Relaxed structures: R-3m Sb2Te3(0001) on I4/mmm Sr4As2O(101)

8 cells of Sb2Te3(0001) on 3 of Sr4As2O(101), with [4-510] along [1-3-1]; the film is strained by −0.7% and −2.1% in the plane and +1.6% along its normal. The learned potential PET-MAD placed the film on the substrate, for up to three pairs of terminations. DFT then relaxed up to 6 Å on each side of the interface, with the rest of the substrate held and the rest of the film rigid, and the same atoms of each slab alone.

The interface (30 As, 15 O, 48 Sb, 60 Sr and 72 Te atoms), relaxed in r2SCAN+rVV10:
225
Lattice="-7.2583 -8.5025 0 7.2583 -8.5025 0 0 0 67.2" pbc="T T F"
Sr -2.425 -10.311 7.067
Sr 2.414 -10.311 7.067
Sr -0.005 -1.808 7.067
O -4.843 -9.693 7.25
O -0.004 -9.693 7.25
O 4.834 -9.693 7.25
Sr -4.844 -7.552 8.33
Sr -0.005 -7.552 8.33
Sr 4.833 -7.552 8.33
As -2.42 -12.968 8.955
As 2.419 -12.968 8.955
As 0 -4.466 8.955
Sr -4.84 -10.999 9.325
Sr -0.001 -10.999 9.325
Sr 4.838 -10.999 9.325
As -2.423 -8.685 10.044
As 2.416 -8.685 10.044
As -0.004 -0.183 10.044
Sr 0 -14.178 10.998
Sr -2.419 -5.675 10.998
Sr 2.42 -5.675 10.998
Sr -2.42 -11.445 11.749
Sr 2.419 -11.445 11.749
Sr -0.001 -2.942 11.749
O 0 -11.411 11.754
O -2.419 -2.908 11.754
O 2.42 -2.908 11.754
Sr -4.839 -8.79 12.536
Sr 0 -8.79 12.536
Sr 4.839 -8.79 12.536
As -4.839 -5.807 13.421
As 0 -5.807 13.421
As 4.839 -5.807 13.421
Sr 0 -12.186 14.051
Sr -2.419 -3.683 14.051
Sr 2.419 -3.683 14.051
As -2.419 -10.063 14.681
As 2.419 -10.063 14.681
As 0 -1.56 14.681
Sr 0 -15.582 15.567
Sr -2.419 -7.08 15.567
Sr 2.419 -7.08 15.567
Sr -2.419 -12.874 16.371
O 0 -12.874 16.371
Sr 2.419 -12.874 16.371
O -2.419 -4.372 16.371
Sr 0 -4.372 16.371
O 2.419 -4.372 16.371
Sr -4.839 -10.167 17.174
Sr 0 -10.167 17.174
Sr 4.839 -10.167 17.174
As -4.839 -7.184 18.06
As 0 -7.184 18.06
As 4.839 -7.184 18.06
Sr 0 -13.563 18.69
Sr -2.419 -5.06 18.69
Sr 2.419 -5.06 18.69
As -2.419 -11.44 19.32
As 2.419 -11.44 19.32
As 0 -2.937 19.32
Sr 0 -16.959 20.206
Sr -2.419 -8.456 20.206
Sr 2.419 -8.456 20.206
O 0 -14.251 21.009
Sr -4.839 -5.749 21.009
O -2.419 -5.749 21.009
Sr 0 -5.749 21.009
O 2.419 -5.749 21.009
Sr 4.839 -5.749 21.009
Sr 0 -11.544 21.813
Sr -2.419 -3.041 21.813
Sr 2.419 -3.041 21.813
As -4.839 -8.56 22.699
As 0 -8.56 22.699
As 4.839 -8.56 22.699
Sr 0 -14.94 23.329
Sr -2.419 -6.437 23.329
Sr 2.419 -6.437 23.329
As -2.425 -12.773 23.882
As 0.007 -4.271 23.882
As 2.419 -12.795 23.968
Sr 2.425 -9.749 24.837
Sr -2.434 -9.756 24.892
Sr 0.008 -1.254 24.897
Sr 0.009 -7.172 25.637
Sr 4.829 -7.165 25.639
O -0.004 -15.581 25.741
Sr -4.84 -7.178 25.665
O -2.416 -7.092 25.735
O 2.42 -7.122 25.707
Sr -0.127 -12.893 26.215
Sr -2.291 -4.388 26.219
Sr 2.415 -4.348 26.253
As 4.88 -9.879 27.25
As -0.042 -9.882 27.256
As -4.844 -9.847 27.301
Sr -0.101 -16.029 28.246
As 2.435 -13.981 28.226
As -2.431 -13.95 28.205
Sr -2.319 -7.523 28.236
Sr 2.418 -7.427 28.203
As 0.008 -5.459 28.197
Sr 2.421 -11.059 28.667
Sr -2.481 -11.111 28.997
Sr 0.047 -2.624 29.027
Te -4.869 -6.533 30.655
Te -1.202 -13.323 31.303
Te -1.126 -4.795 31.329
Te -1.247 -8.992 31.476
Te 6.191 -9 31.539
Te -4.804 -11.114 31.575
Te 2.465 -6.893 31.589
Te 2.503 -11.043 31.821
Sb -2.855 -7.068 32.972
Sb 1.228 -13.325 33.075
Sb -5.773 -8.827 33.178
Sb 4.921 -6.879 33.241
Sb 1.125 -4.758 33.228
Sb -2.291 -11.236 33.272
Sb -2.197 -2.799 33.322
Sb 1.273 -8.896 33.45
Te 0.098 -15.403 35.249
Te 0.104 -11.202 35.189
Te -3.504 -9.052 35.219
Te 3.71 -8.982 35.21
Te -3.553 -4.76 35.247
Te 3.699 -4.771 35.199
Te -0.01 -6.843 35.26
Te 0.125 -2.607 35.269
Sb -1.104 -13.263 37.241
Sb -4.733 -11.138 37.241
Sb 2.525 -11.138 37.241
Sb -1.104 -9.012 37.241
Sb 6.154 -9.012 37.241
Sb -4.733 -6.886 37.241
Sb 2.525 -6.886 37.241
Sb -1.104 -4.761 37.241
Te 1.32 -13.261 38.969
Te -2.309 -11.136 38.969
Te 4.949 -11.136 38.969
Te -5.939 -9.01 38.969
Te 1.32 -9.01 38.969
Te -2.309 -6.885 38.969
Te 4.949 -6.885 38.969
Te 1.32 -4.759 38.969
Te 0.082 -15.387 42.045
Te 0.082 -11.136 42.045
Te -3.547 -9.01 42.045
Te 3.711 -9.01 42.045
Te 0.082 -6.885 42.045
Te -3.547 -4.759 42.045
Te 3.711 -4.759 42.045
Te 0.082 -2.634 42.045
Sb -1.117 -13.262 43.771
Sb -4.747 -11.137 43.771
Sb 2.512 -11.137 43.771
Sb -1.117 -9.011 43.771
Sb 6.141 -9.011 43.771
Sb -4.747 -6.886 43.771
Sb 2.512 -6.886 43.771
Sb -1.117 -4.76 43.771
Te 1.306 -13.262 45.776
Te -2.323 -11.137 45.776
Te 4.935 -11.137 45.776
Te -5.952 -9.011 45.776
Te 1.306 -9.011 45.776
Te -2.323 -6.885 45.776
Te 4.935 -6.885 45.776
Te 1.306 -4.76 45.776
Sb 0.105 -15.389 47.781
Sb 0.105 -11.138 47.781
Sb -3.524 -9.012 47.781
Sb 3.734 -9.012 47.781
Sb 0.105 -6.886 47.781
Sb -3.524 -4.761 47.781
Sb 3.734 -4.761 47.781
Sb 0.105 -2.635 47.781
Te -1.1 -13.261 49.509
Te -4.729 -11.136 49.509
Te 2.529 -11.136 49.509
Te -1.1 -9.01 49.509
Te 6.159 -9.01 49.509
Te -4.729 -6.885 49.509
Te 2.529 -6.885 49.509
Te -1.1 -4.759 49.509
Te 1.292 -13.262 52.585
Te -2.337 -11.136 52.585
Te 4.921 -11.136 52.585
Te -5.966 -9.01 52.585
Te 1.292 -9.01 52.585
Te -2.337 -6.885 52.585
Te 4.921 -6.885 52.585
Te 1.292 -4.759 52.585
Sb 0.092 -15.388 54.311
Sb 0.092 -11.137 54.311
Sb -3.537 -9.011 54.311
Sb 3.721 -9.011 54.311
Sb 0.092 -6.886 54.311
Sb -3.537 -4.76 54.311
Sb 3.721 -4.76 54.311
Sb 0.092 -2.634 54.311
Te -1.103 -13.26 56.309
Te -4.733 -11.135 56.309
Te 2.526 -11.135 56.309
Te -1.103 -9.009 56.309
Te 6.155 -9.009 56.309
Te -4.733 -6.883 56.309
Te 2.526 -6.883 56.309
Te -1.103 -4.758 56.309
Sb 1.335 -13.262 58.31
Sb -2.294 -11.136 58.31
Sb 4.964 -11.136 58.31
Sb -5.923 -9.01 58.31
Sb 1.335 -9.01 58.31
Sb -2.294 -6.885 58.31
Sb 4.964 -6.885 58.31
Sb 1.335 -4.759 58.31
Te 0.134 -15.387 60.028
Te 0.134 -11.136 60.028
Te -3.495 -9.01 60.028
Te 3.763 -9.01 60.028
Te 0.134 -6.884 60.028
Te -3.495 -4.759 60.028
Te 3.763 -4.759 60.028
Te 0.134 -2.633 60.028

The strained slab of R-3m Sb2Te3(0001) alone (48 Sb and 72 Te atoms), relaxed in r2SCAN+rVV10:
120
Lattice="-7.2583 -8.5025 0 7.2583 -8.5025 0 0 0 43.2" pbc="T T F"
Te -1.168 -13.277 7.348
Te -4.797 -11.152 7.348
Te 2.461 -11.152 7.348
Te -1.168 -9.026 7.348
Te 6.09 -9.026 7.348
Te -4.797 -6.901 7.348
Te 2.461 -6.901 7.348
Te -1.168 -4.775 7.348
Sb 1.267 -13.272 9.067
Sb -2.362 -11.146 9.067
Sb 4.896 -11.146 9.067
Sb -5.991 -9.021 9.067
Sb 1.267 -9.021 9.067
Sb -2.362 -6.895 9.067
Sb 4.896 -6.895 9.067
Sb 1.267 -4.769 9.067
Te 0.069 -15.399 11.068
Te 0.069 -11.148 11.068
Te -3.56 -9.023 11.068
Te 3.698 -9.023 11.068
Te 0.069 -6.897 11.068
Te -3.56 -4.771 11.068
Te 3.698 -4.771 11.068
Te 0.069 -2.646 11.068
Sb -1.123 -13.275 13.064
Sb -4.752 -11.15 13.064
Sb 2.506 -11.15 13.064
Sb -1.123 -9.024 13.064
Sb 6.135 -9.024 13.064
Sb -4.752 -6.898 13.064
Sb 2.506 -6.898 13.064
Sb -1.123 -4.773 13.064
Te 1.301 -13.273 14.793
Te -2.328 -11.148 14.793
Te 4.93 -11.148 14.793
Te -5.957 -9.022 14.793
Te 1.301 -9.022 14.793
Te -2.328 -6.896 14.793
Te 4.93 -6.896 14.793
Te 1.301 -4.771 14.793
Te 0.063 -15.399 17.868
Te 0.063 -11.148 17.868
Te -3.566 -9.022 17.868
Te 3.692 -9.022 17.868
Te 0.063 -6.897 17.868
Te -3.566 -4.771 17.868
Te 3.692 -4.771 17.868
Te 0.063 -2.645 17.868
Sb -1.136 -13.274 19.594
Sb -4.765 -11.149 19.594
Sb 2.493 -11.149 19.594
Sb -1.136 -9.023 19.594
Sb 6.122 -9.023 19.594
Sb -4.765 -6.897 19.594
Sb 2.493 -6.897 19.594
Sb -1.136 -4.772 19.594
Te 1.287 -13.274 21.599
Te -2.342 -11.149 21.599
Te 4.916 -11.149 21.599
Te -5.971 -9.023 21.599
Te 1.287 -9.023 21.599
Te -2.342 -6.897 21.599
Te 4.916 -6.897 21.599
Te 1.287 -4.772 21.599
Sb 0.087 -15.401 23.604
Sb 0.087 -11.15 23.604
Sb -3.542 -9.024 23.604
Sb 3.716 -9.024 23.604
Sb 0.087 -6.898 23.604
Sb -3.542 -4.773 23.604
Sb 3.716 -4.773 23.604
Sb 0.087 -2.647 23.604
Te -1.118 -13.273 25.333
Te -4.748 -11.148 25.333
Te 2.511 -11.148 25.333
Te -1.118 -9.022 25.333
Te 6.14 -9.022 25.333
Te -4.748 -6.896 25.333
Te 2.511 -6.896 25.333
Te -1.118 -4.771 25.333
Te 1.273 -13.274 28.408
Te -2.356 -11.148 28.408
Te 4.902 -11.148 28.408
Te -5.985 -9.022 28.408
Te 1.273 -9.022 28.408
Te -2.356 -6.897 28.408
Te 4.902 -6.897 28.408
Te 1.273 -4.771 28.408
Sb 0.074 -15.4 30.134
Sb 0.074 -11.149 30.134
Sb -3.556 -9.023 30.134
Sb 3.703 -9.023 30.134
Sb 0.074 -6.897 30.134
Sb -3.556 -4.772 30.134
Sb 3.703 -4.772 30.134
Sb 0.074 -2.646 30.134
Te -1.122 -13.272 32.132
Te -4.751 -11.147 32.132
Te 2.507 -11.147 32.132
Te -1.122 -9.021 32.132
Te 6.136 -9.021 32.132
Te -4.751 -6.895 32.132
Te 2.507 -6.895 32.132
Te -1.122 -4.77 32.132
Sb 1.316 -13.273 34.133
Sb -2.313 -11.148 34.133
Sb 4.945 -11.148 34.133
Sb -5.942 -9.022 34.133
Sb 1.316 -9.022 34.133
Sb -2.313 -6.897 34.133
Sb 4.945 -6.897 34.133
Sb 1.316 -4.771 34.133
Te 0.115 -15.399 35.852
Te 0.115 -11.148 35.852
Te -3.514 -9.022 35.852
Te 3.744 -9.022 35.852
Te 0.115 -6.896 35.852
Te -3.514 -4.771 35.852
Te 3.744 -4.771 35.852
Te 0.115 -2.645 35.852

The interface (30 As, 15 O, 48 Sb, 60 Sr and 72 Te atoms), relaxed in r2SCAN+rVV10:
225
Lattice="-7.2583 -8.5025 0 7.2583 -8.5025 0 0 0 67.2" pbc="T T F"
Sr -4.855 -7.41 6.999
Sr -0.016 -7.41 6.999
Sr 4.822 -7.41 6.999
As -2.419 -13.131 7.702
As 2.42 -13.131 7.702
Sr -4.838 -11.178 7.708
Sr 0.001 -11.178 7.708
Sr 4.84 -11.178 7.708
As 0.001 -4.629 7.702
As -2.431 -8.751 8.481
As 2.408 -8.751 8.481
As -0.012 -0.249 8.481
Sr -0.003 -14.252 9.639
Sr -2.422 -5.749 9.639
Sr 2.417 -5.749 9.639
O -0.001 -11.417 10.203
O -2.421 -2.914 10.203
O 2.418 -2.914 10.203
Sr -2.42 -11.475 10.261
Sr 2.418 -11.475 10.261
Sr -0.001 -2.972 10.261
Sr -4.842 -8.875 11.023
Sr -0.003 -8.875 11.023
Sr 4.836 -8.875 11.023
As -4.839 -5.807 11.951
As 0 -5.807 11.951
As 4.839 -5.807 11.951
Sr 0 -12.186 12.582
Sr -2.419 -3.683 12.582
Sr 2.419 -3.683 12.582
As -2.419 -10.063 13.212
As 2.419 -10.063 13.212
As 0 -1.56 13.212
Sr 0 -15.582 14.097
Sr -2.419 -7.08 14.097
Sr 2.419 -7.08 14.097
Sr -2.419 -12.874 14.901
O 0 -12.874 14.901
Sr 2.419 -12.874 14.901
O -2.419 -4.372 14.901
Sr 0 -4.372 14.901
O 2.419 -4.372 14.901
Sr -4.839 -10.167 15.705
Sr 0 -10.167 15.705
Sr 4.839 -10.167 15.705
As -4.839 -7.184 16.59
As 0 -7.184 16.59
As 4.839 -7.184 16.59
Sr 0 -13.563 17.22
Sr -2.419 -5.06 17.22
Sr 2.419 -5.06 17.22
As -2.419 -11.44 17.851
As 2.419 -11.44 17.851
As 0 -2.937 17.851
Sr 0 -16.959 18.736
Sr -2.419 -8.456 18.736
Sr 2.419 -8.456 18.736
O 0 -14.251 19.54
Sr -4.839 -5.749 19.54
O -2.419 -5.749 19.54
Sr 0 -5.749 19.54
O 2.419 -5.749 19.54
Sr 4.839 -5.749 19.54
Sr 0 -11.544 20.343
Sr -2.419 -3.041 20.343
Sr 2.419 -3.041 20.343
As -4.839 -8.56 21.229
As 0 -8.56 21.229
As 4.839 -8.56 21.229
Sr 0 -14.94 21.859
Sr -2.419 -6.437 21.859
Sr 2.419 -6.437 21.859
As -2.419 -12.816 22.489
As 2.419 -12.816 22.489
As 0 -4.314 22.489
Sr -2.419 -9.833 23.375
Sr 2.419 -9.833 23.375
Sr 0 -1.331 23.375
O 0 -15.778 24.131
O -2.423 -7.276 24.127
O 2.423 -7.281 24.124
Sr -4.845 -7.179 24.169
Sr 0 -7.194 24.181
Sr 4.845 -7.179 24.167
Sr -2.408 -4.394 24.933
Sr 2.407 -4.392 24.935
Sr 0 -12.905 24.959
As -4.851 -9.925 25.888
As -0.001 -9.935 25.889
As 4.852 -9.926 25.882
Sr 0 -16.17 26.59
Sr -2.465 -7.626 26.577
Sr 2.465 -7.628 26.573
As -2.406 -14.105 26.918
As 2.404 -14.108 26.925
As 0 -5.61 26.895
Sr -2.459 -11.051 27.721
Sr 2.462 -11.05 27.719
Sr -0.005 -2.559 27.743
O -2.44 -8.856 28.628
O 2.44 -8.857 28.62
O 0 -0.37 28.666
Sr 0.001 -8.293 28.754
Sr -4.836 -8.188 29.003
Sr 4.834 -8.172 29.002
Te 0.063 -12.026 31.612
Te -3.57 -5.722 31.627
Te 3.702 -5.721 31.608
Te 0.052 -3.555 31.617
Te 0.029 -16.279 31.662
Te -3.555 -9.996 31.672
Te 3.693 -9.983 31.681
Te 0.078 -7.774 31.916
Sb -1.147 -14.193 33.352
Sb 2.474 -12.12 33.379
Sb -4.751 -7.802 33.443
Sb 2.472 -3.52 33.371
Sb -1.139 -1.462 33.359
Sb -1.1 -9.992 33.483
Sb 2.576 -7.766 33.469
Sb -1.173 -5.634 33.465
Te 1.295 -14.199 35.368
Te -2.358 -12.072 35.413
Te -5.949 -9.953 35.378
Te 1.311 -9.956 35.377
Te -2.335 -7.803 35.381
Te 4.975 -7.8 35.399
Te 1.293 -5.7 35.397
Te -2.352 -3.525 35.395
Sb 0.108 -16.319 37.41
Sb 0.108 -12.068 37.41
Sb -3.521 -9.942 37.41
Sb 3.738 -9.942 37.41
Sb 0.108 -7.816 37.41
Sb -3.521 -5.691 37.41
Sb 3.737 -5.691 37.41
Sb 0.108 -3.565 37.41
Te -1.097 -14.191 39.139
Te 2.532 -12.066 39.139
Te -1.097 -9.94 39.139
Te -4.726 -7.814 39.139
Te 2.532 -7.814 39.139
Te -1.097 -5.689 39.139
Te 2.532 -3.563 39.139
Te -1.097 -1.437 39.139
Te 1.295 -14.191 42.214
Te -2.334 -12.066 42.214
Te -5.963 -9.94 42.214
Te 1.295 -9.94 42.214
Te -2.334 -7.814 42.214
Te 4.924 -7.814 42.214
Te 1.295 -5.689 42.214
Te -2.334 -3.563 42.214
Sb 0.095 -16.318 43.94
Sb 0.095 -12.067 43.94
Sb -3.534 -9.941 43.94
Sb 3.724 -9.941 43.94
Sb 0.095 -7.815 43.94
Sb -3.534 -5.69 43.94
Sb 3.724 -5.69 43.94
Sb 0.095 -3.564 43.94
Te -1.11 -14.192 45.945
Te 2.519 -12.066 45.945
Te -1.11 -9.941 45.945
Te -4.74 -7.815 45.945
Te 2.519 -7.815 45.945
Te -1.11 -5.689 45.945
Te 2.519 -3.564 45.945
Te -1.11 -1.438 45.945
Sb 1.318 -14.193 47.95
Sb -2.311 -12.068 47.95
Sb -5.94 -9.942 47.95
Sb 1.318 -9.942 47.95
Sb -2.311 -7.816 47.95
Sb 4.947 -7.816 47.95
Sb 1.318 -5.691 47.95
Sb -2.311 -3.565 47.95
Te 0.113 -16.317 49.679
Te 0.113 -12.066 49.679
Te -3.516 -9.94 49.679
Te 3.742 -9.94 49.679
Te 0.113 -7.814 49.679
Te -3.516 -5.689 49.679
Te 3.742 -5.689 49.679
Te 0.113 -3.563 49.679
Te -1.125 -14.191 52.754
Te 2.505 -12.066 52.754
Te -1.125 -9.94 52.754
Te -4.754 -7.814 52.754
Te 2.505 -7.814 52.754
Te -1.125 -5.689 52.754
Te 2.505 -3.563 52.754
Te -1.125 -1.438 52.754
Sb 1.305 -14.192 54.48
Sb -2.324 -12.067 54.48
Sb -5.953 -9.941 54.48
Sb 1.305 -9.941 54.48
Sb -2.324 -7.815 54.48
Sb 4.934 -7.815 54.48
Sb 1.305 -5.69 54.48
Sb -2.324 -3.564 54.48
Te 0.109 -16.316 56.478
Te 0.109 -12.065 56.478
Te -3.52 -9.939 56.478
Te 3.739 -9.939 56.478
Te 0.109 -7.813 56.478
Te -3.52 -5.688 56.478
Te 3.739 -5.688 56.478
Te 0.109 -3.562 56.478
Sb -1.081 -14.191 58.479
Sb 2.548 -12.066 58.479
Sb -1.081 -9.94 58.479
Sb -4.711 -7.814 58.479
Sb 2.548 -7.814 58.479
Sb -1.081 -5.689 58.479
Sb 2.548 -3.563 58.479
Sb -1.081 -1.438 58.479
Te 1.346 -14.191 60.197
Te -2.283 -12.066 60.197
Te -5.912 -9.94 60.197
Te 1.346 -9.94 60.197
Te -2.283 -7.814 60.197
Te 4.976 -7.814 60.197
Te 1.346 -5.689 60.197
Te -2.283 -3.563 60.197
